Relaxed structures: P-3m1 ZrS2(0001) on I-42d AgAlS2(110)

7 cells of ZrS2(0001) on 2 of AgAlS2(110), with [1-100] along [1-11]; the film is strained by +2.7% and −1.5% in the plane and −0.1% along its normal. The learned potential PET-MAD placed the film on the substrate, for up to three pairs of terminations. DFT then relaxed up to 6 Å on each side of the interface, with the rest of the substrate held and the rest of the film rigid, and the same atoms of each slab alone.

The interface (18 Ag, 18 Al, 92 S and 28 Zr atoms), relaxed in r2SCAN+rVV10:
156
Lattice="6.5342 0 0 -3.0976 12.696 0 0 0 53.76" pbc="T T F"
S 4.639 3.828 7.035
S 3.09 10.176 7.035
S 2.456 0.876 7.699
S 0.907 7.224 7.699
Ag -1.298 5.989 8.016
Ag -2.847 12.337 8.016
Al 2.968 2.999 8.078
Al 1.419 9.347 8.078
Ag 5.514 3.275 9.335
Ag 3.965 9.623 9.335
S 1.521 4.042 9.418
S -0.028 10.39 9.418
Al 1.729 6.293 9.557
Al 0.18 12.641 9.557
S 5.388 0.724 9.807
S 3.84 7.072 9.807
S 2.159 0.625 11.414
S 0.61 6.973 11.414
Al 0.005 0.001 11.6
Ag 2.505 3.14 11.61
Al -1.544 6.349 11.6
Ag 0.956 9.488 11.61
S 4.874 4.096 11.733
S 3.325 10.443 11.733
S 5.634 0.933 13.431
S 4.085 7.281 13.431
Ag 3.267 0 13.609
Al -0.774 3.174 13.609
Ag 1.718 6.348 13.609
Al -2.323 9.522 13.609
S 1.372 3.828 13.787
S -0.176 10.175 13.787
S 4.639 3.828 15.449
S 3.091 10.175 15.449
Ag 0 0 15.627
Al 2.493 3.174 15.627
Ag -1.549 6.348 15.627
Al 0.944 9.522 15.627
S 2.367 0.933 15.805
S 0.818 7.281 15.805
S 1.592 4.107 17.466
S 0.043 10.455 17.466
Al 3.267 0 17.645
Ag -0.774 3.174 17.645
Al 1.718 6.348 17.645
Ag -2.323 9.522 17.645
S 5.414 0.654 17.822
S 3.865 7.002 17.822
S 2.141 0.681 19.493
S 0.593 6.95 19.505
Ag 0.931 9.466 19.639
Al 4.966 6.312 19.652
Al 3.436 12.694 19.66
Ag 2.389 3.237 19.791
S 4.822 4.071 19.841
S 3.286 10.455 19.794
S 4.014 7.281 21.439
S 5.644 0.907 21.523
Al -2.317 9.52 21.623
Al 5.683 3.151 21.72
Ag 3.237 0.156 21.761
Ag 1.591 6.46 21.833
S -0.205 10.3 21.776
S 1.286 3.852 22.034
Al 1.153 9.162 23.099
Ag -1.388 6.126 23.403
S 3.116 10.103 23.47
S 4.556 3.715 23.558
Al 2.466 2.945 23.732
Ag 3.415 12.671 23.738
S 0.686 7.283 23.988
S 2.4 0.767 24.087
S 5.336 0.912 25.971
S 1.882 3.199 26.042
S -1.367 11.413 26.235
S 5.181 4.836 26.463
S 1.93 9.887 26.514
S -1.333 8.169 26.646
S 1.93 6.507 26.656
Zr 2.888 0.885 26.798
Zr -0.362 2.805 27.57
Zr 3.08 11.823 27.728
Zr 3.075 4.664 27.933
Zr -0.186 10.038 28.012
Zr -0.184 6.428 28.109
Zr 3.083 8.236 28.069
S 1.017 1.018 28.705
S 4.042 2.526 28.794
S 0.866 12.114 28.896
S 0.851 4.377 29.226
S -2.397 10.185 29.376
S 4.139 6.349 29.478
S 0.883 8.264 29.501
S 5.189 0.949 32.294
S 1.946 2.762 32.294
S 5.237 4.576 32.294
S 1.994 6.39 32.294
S -1.248 8.204 32.294
S 2.043 10.017 32.294
S -1.2 11.831 32.294
Zr 3.028 0.944 33.726
Zr -0.215 2.758 33.726
Zr 3.076 4.572 33.726
Zr -0.167 6.385 33.726
Zr 3.125 8.199 33.726
Zr -0.118 10.013 33.726
Zr 3.173 11.826 33.726
S 0.859 0.94 35.157
S 4.151 2.753 35.157
S 0.908 4.567 35.157
S 4.199 6.381 35.157
S 0.956 8.195 35.157
S -2.287 10.008 35.157
S 1.004 11.822 35.157
S 5.189 0.949 38.143
S 1.946 2.762 38.143
S 5.237 4.576 38.143
S 1.994 6.39 38.143
S -1.248 8.204 38.143
S 2.043 10.017 38.143
S -1.2 11.831 38.143
Zr 3.028 0.944 39.574
Zr -0.215 2.758 39.574
Zr 3.076 4.572 39.574
Zr -0.167 6.385 39.574
Zr 3.125 8.199 39.574
Zr -0.118 10.013 39.574
Zr 3.173 11.826 39.574
S 0.859 0.94 41.006
S 4.151 2.753 41.006
S 0.908 4.567 41.006
S 4.199 6.381 41.006
S 0.956 8.195 41.006
S -2.287 10.008 41.006
S 1.004 11.822 41.006
S 5.234 0.931 43.932
S 1.991 2.745 43.932
S 5.283 4.559 43.932
S 2.04 6.372 43.932
S -1.203 8.186 43.932
S 2.088 10 43.932
S -1.155 11.813 43.932
Zr 3.074 0.919 45.359
Zr -0.168 2.732 45.359
Zr 3.123 4.546 45.359
Zr -0.12 6.36 45.359
Zr 3.171 8.174 45.359
Zr -0.072 9.987 45.359
Zr 3.22 11.801 45.359
S 0.912 0.918 46.79
S 4.203 2.732 46.79
S 0.96 4.545 46.79
S 4.252 6.359 46.79
S 1.009 8.173 46.79
S -2.234 9.986 46.79
S 1.057 11.8 46.79

The strained slab of P-3m1 ZrS2(0001) alone (56 S and 28 Zr atoms), relaxed in r2SCAN+rVV10:
84
Lattice="6.5342 0 0 -3.0976 12.696 0 0 0 33.6" pbc="T T F"
S 5.089 0.968 6.662
S 1.847 2.781 6.662
S 5.138 4.595 6.662
S 1.895 6.409 6.662
S -1.348 8.222 6.662
S 1.943 10.036 6.662
S -1.299 11.85 6.662
Zr 2.932 0.959 8.091
Zr -0.31 2.772 8.091
Zr 2.981 4.586 8.091
Zr -0.262 6.4 8.091
Zr 3.029 8.213 8.091
Zr -0.214 10.027 8.091
Zr 3.078 11.841 8.091
S 0.771 0.956 9.517
S 4.062 2.77 9.517
S 0.819 4.583 9.517
S 4.111 6.397 9.517
S 0.868 8.211 9.517
S -2.375 10.025 9.517
S 0.916 11.838 9.517
S 5.146 0.935 12.443
S 1.903 2.749 12.443
S 5.195 4.563 12.443
S 1.952 6.377 12.443
S -1.291 8.19 12.443
S 2 10.004 12.443
S -1.243 11.818 12.443
Zr 2.985 0.931 13.874
Zr -0.258 2.745 13.874
Zr 3.034 4.558 13.874
Zr -0.209 6.372 13.874
Zr 3.082 8.186 13.874
Zr -0.161 9.999 13.874
Zr 3.131 11.813 13.874
S 0.817 0.927 15.306
S 4.108 2.74 15.306
S 0.865 4.554 15.306
S 4.157 6.368 15.306
S 0.914 8.181 15.306
S -2.329 9.995 15.306
S 0.962 11.809 15.306
S 5.146 0.935 18.291
S 1.903 2.749 18.291
S 5.195 4.563 18.291
S 1.952 6.377 18.291
S -1.291 8.19 18.291
S 2 10.004 18.291
S -1.243 11.818 18.291
Zr 2.985 0.931 19.723
Zr -0.258 2.745 19.723
Zr 3.034 4.558 19.723
Zr -0.209 6.372 19.723
Zr 3.082 8.186 19.723
Zr -0.161 9.999 19.723
Zr 3.131 11.813 19.723
S 0.817 0.927 21.155
S 4.108 2.74 21.155
S 0.865 4.554 21.155
S 4.157 6.368 21.155
S 0.914 8.181 21.155
S -2.329 9.995 21.155
S 0.962 11.809 21.155
S 5.192 0.918 24.081
S 1.949 2.732 24.081
S 5.24 4.545 24.081
S 1.997 6.359 24.081
S -1.246 8.173 24.081
S 2.046 9.986 24.081
S -1.197 11.8 24.081
Zr 3.032 0.905 25.508
Zr -0.211 2.719 25.508
Zr 3.08 4.533 25.508
Zr -0.163 6.347 25.508
Zr 3.129 8.16 25.508
Zr -0.114 9.974 25.508
Zr 3.177 11.788 25.508
S 0.87 0.905 26.939
S 4.161 2.718 26.939
S 0.918 4.532 26.939
S 4.209 6.346 26.939
S 0.966 8.159 26.939
S -2.276 9.973 26.939
S 1.015 11.787 26.939
